Relaxed structures from a DFT study of one Y atom on free-standing pristine monolayer InSe

They can include metastable forms and reference structures, such as a clean host or a free molecule. Learned potentials proposed many of the starting structures, and made any amorphous part.

A slab (32 In and 32 Se atoms), relaxed in r2SCAN+rVV10:
64
Lattice="16.0297 0 0 -8.0149 13.8821 0 0 0 19" pbc="T T F"
Se 6.097 1.209 6.093
Se 0.018 4.67 6.174
Se 4.052 4.735 6.172
Se -1.96 8.096 6.175
Se 0.116 11.556 6.169
Se 14.008 1.082 6.29
Se 10.049 1.154 6.326
Se 12.027 4.633 6.341
Se 8.026 4.658 6.326
Se 2.071 8.139 6.327
Se 9.942 8.123 6.29
Se 6.096 8.201 6.416
Se 4.139 11.595 6.417
Se 2.058 1.056 6.524
Se -4.07 11.674 6.525
Se 8.282 11.726 7.021
In 4.137 2.41 7.394
In -1.855 12.792 7.394
In 8.013 2.314 7.541
In -0.04 2.368 7.454
In -1.957 5.814 7.527
In 2.021 5.778 7.504
In -3.984 9.199 7.453
In 0.002 9.278 7.504
In 12.059 2.301 7.594
In 6.014 5.828 7.582
In 10.024 5.826 7.595
In 2.042 12.709 7.581
In 4.049 9.281 7.676
In 8.086 9.217 7.849
In 6.012 12.81 7.851
In -5.737 12.888 8.31
In 4.064 2.311 10.158
In -0.186 2.351 10.212
In -4.07 9.077 10.21
In -1.975 12.777 10.158
In 7.961 2.283 10.336
In 1.974 5.74 10.296
In -1.997 5.788 10.333
In -0.054 9.253 10.296
In 12.009 2.281 10.385
In 5.938 5.749 10.376
In 9.983 5.791 10.386
In 1.937 12.681 10.376
In 3.994 9.247 10.459
Se 1.919 0.737 10.582
In 7.989 9.233 10.625
Se -4.411 11.705 10.58
In 5.979 12.715 10.628
Se 5.923 1.106 11.594
Se 9.966 1.137 11.619
Se 3.921 4.512 11.6
Se -0.002 4.585 11.61
Se 7.971 4.592 11.619
Se 12.02 4.627 11.6
Se -2.043 8.119 11.607
Se 1.922 8.052 11.584
Se -0.142 11.553 11.601
Se 14.02 1.229 11.755
Se 5.923 7.989 11.755
Se 10.078 8.059 11.754
Se 3.869 11.547 11.756
Se 7.835 11.464 11.939
In -5.822 12.832 12.907
